Relaxed crystal structures

Sc2Th2O7 (Fd-3m), relaxed in r2SCAN:
{"group": "Fd-3m", "origin": 2, "cell": {"a": 10.607}, "sites": [["Th", "16c", 0, 0, 0], ["Sc", "16d", 0.5, 0.5, 0.5], ["O", "8a", 0.125, 0.125, 0.125], ["O", "48f", 0.4022, 0.125, 0.125]]}

Mg2Pa2O7 (Fd-3m), relaxed in r2SCAN:
{"group": "Fd-3m", "origin": 2, "cell": {"a": 10.347}, "sites": [["Pa", "16c", 0, 0, 0], ["Mg", "16d", 0.5, 0.5, 0.5], ["O", "8a", 0.125, 0.125, 0.125], ["O", "48f", 0.3835, 0.125, 0.125]]}

Ce2Lu2O7 (Fd-3m), relaxed in r2SCAN:
{"group": "Fd-3m", "origin": 2, "cell": {"a": 10.656}, "sites": [["Ce", "16c", 0, 0, 0], ["Lu", "16d", 0.5, 0.5, 0.5], ["O", "8a", 0.125, 0.125, 0.125], ["O", "48f", 0.3922, 0.125, 0.125]]}

La2Zr2O7 (Fd-3m), relaxed in BEEF-vdW:
{"group": "Fd-3m", "origin": 2, "cell": {"a": 10.896}, "sites": [["La", "16c", 0, 0, 0], ["Zr", "16d", 0.5, 0.5, 0.5], ["O", "8a", 0.125, 0.125, 0.125], ["O", "48f", 0.4189, 0.125, 0.125]]}

Ca2U2O7 (Fd-3m), relaxed in r2SCAN:
{"group": "Fd-3m", "origin": 2, "cell": {"a": 11.013}, "sites": [["Ca", "16c", 0, 0, 0], ["U", "16d", 0.5, 0.5, 0.5], ["O", "8a", 0.125, 0.125, 0.125], ["O", "48f", 0.4214, 0.125, 0.125]]}
